Relaxed crystal structures

Cu7NiO8 (P4/mmm), relaxed in r2SCAN+U:
{"group": "P4/mmm", "cell": {"a": 3.94, "c": 10.292}, "sites": [["Cu", "1a", 0, 0, 0], ["Cu", "1b", 0, 0, 0.5], ["Cu", "1c", 0.5, 0.5, 0], ["Cu", "4i", 0, 0.5, 0.2603], ["Ni", "1d", 0.5, 0.5, 0.5], ["O", "2e", 0, 0.5, 0.5], ["O", "2f", 0, 0.5, 0], ["O", "2g", 0, 0, 0.2507], ["O", "2h", 0.5, 0.5, 0.2746]]}

LiMgNiScO4 (P4/mmm), relaxed in r2SCAN+U:
{"group": "P4/mmm", "cell": {"a": 4.193, "c": 8.579}, "sites": [["O", "1a", 0, 0, 0], ["O", "1b", 0, 0, 0.5], ["O", "1c", 0.5, 0.5, 0], ["O", "1d", 0.5, 0.5, 0.5], ["O", "4i", 0, 0.5, 0.2501], ["Ni", "2e", 0, 0.5, 0.5], ["Mg", "2f", 0, 0.5, 0], ["Li", "2g", 0, 0, 0.2503], ["Sc", "2h", 0.5, 0.5, 0.2544]]}

Na4MgNiTi2O8 (P4/mmm), relaxed in r2SCAN+U:
{"group": "P4/mmm", "cell": {"a": 4.295, "c": 8.997}, "sites": [["Ti", "1a", 0, 0, 0], ["Ni", "1b", 0, 0, 0.5], ["Mg", "1c", 0.5, 0.5, 0], ["Ti", "1d", 0.5, 0.5, 0.5], ["Na", "4i", 0, 0.5, 0.2515], ["O", "2e", 0, 0.5, 0.5], ["O", "2f", 0, 0.5, 0], ["O", "2g", 0, 0, 0.2056], ["O", "2h", 0.5, 0.5, 0.2945]]}

Na2PdTiO4 (I4/mmm), relaxed in r2SCAN+U:
{"group": "I4/mmm", "cell": {"a": 4.194, "c": 10.853}, "sites": [["Ti", "2a", 0, 0, 0], ["Pd", "2b", 0, 0, 0.5], ["Na", "4d", 0, 0.5, 0.25], ["O", "4c", 0, 0.5, 0], ["O", "4e", 0, 0, 0.1687]]}

Cu2Mg5NiO8 (P4/mmm), relaxed in r2SCAN+U:
{"group": "P4/mmm", "cell": {"a": 4.22, "c": 8.323}, "sites": [["Cu", "1a", 0, 0, 0], ["Mg", "1b", 0, 0, 0.5], ["Cu", "1c", 0.5, 0.5, 0], ["Mg", "4i", 0, 0.5, 0.2469], ["Ni", "1d", 0.5, 0.5, 0.5], ["O", "2e", 0, 0.5, 0.5], ["O", "2f", 0, 0.5, 0], ["O", "2g", 0, 0, 0.2503], ["O", "2h", 0.5, 0.5, 0.2499]]}

LiMg5NiScO8 (P4/mmm), relaxed in r2SCAN+U:
{"group": "P4/mmm", "cell": {"a": 4.2, "c": 8.517}, "sites": [["Li", "1a", 0, 0, 0], ["Mg", "1b", 0, 0, 0.5], ["Sc", "1c", 0.5, 0.5, 0], ["Mg", "4i", 0, 0.5, 0.2533], ["Ni", "1d", 0.5, 0.5, 0.5], ["O", "2e", 0, 0.5, 0.5], ["O", "2f", 0, 0.5, 0], ["O", "2g", 0, 0, 0.259], ["O", "2h", 0.5, 0.5, 0.2485]]}

Mg5Cd2NiO8 (P4/mmm), relaxed in r2SCAN+U:
{"group": "P4/mmm", "cell": {"a": 4.379, "c": 8.749}, "sites": [["Cd", "1a", 0, 0, 0], ["Mg", "1b", 0, 0, 0.5], ["Cd", "1c", 0.5, 0.5, 0], ["Mg", "4i", 0, 0.5, 0.264], ["Ni", "1d", 0.5, 0.5, 0.5], ["O", "2e", 0, 0.5, 0.5], ["O", "2f", 0, 0.5, 0], ["O", "2g", 0, 0, 0.2675], ["O", "2h", 0.5, 0.5, 0.2664]]}

Mg5Zn2NiO8 (P4/mmm), relaxed in r2SCAN+U:
{"group": "P4/mmm", "cell": {"a": 4.22, "c": 8.439}, "sites": [["Zn", "1a", 0, 0, 0], ["Mg", "1b", 0, 0, 0.5], ["Zn", "1c", 0.5, 0.5, 0], ["Mg", "4i", 0, 0.5, 0.2509], ["Ni", "1d", 0.5, 0.5, 0.5], ["O", "2e", 0, 0.5, 0.5], ["O", "2f", 0, 0.5, 0], ["O", "2g", 0, 0, 0.2531], ["O", "2h", 0.5, 0.5, 0.2515]]}

Mg5NiPt2O8 (P4/mmm), relaxed in r2SCAN+U:
{"group": "P4/mmm", "cell": {"a": 4.152, "c": 10.189}, "sites": [["Pt", "1a", 0, 0, 0], ["Mg", "1b", 0, 0, 0.5], ["Pt", "1c", 0.5, 0.5, 0], ["Mg", "4i", 0, 0.5, 0.2937], ["Ni", "1d", 0.5, 0.5, 0.5], ["O", "2e", 0, 0.5, 0.5], ["O", "2f", 0, 0.5, 0], ["O", "2g", 0, 0, 0.2948], ["O", "2h", 0.5, 0.5, 0.294]]}
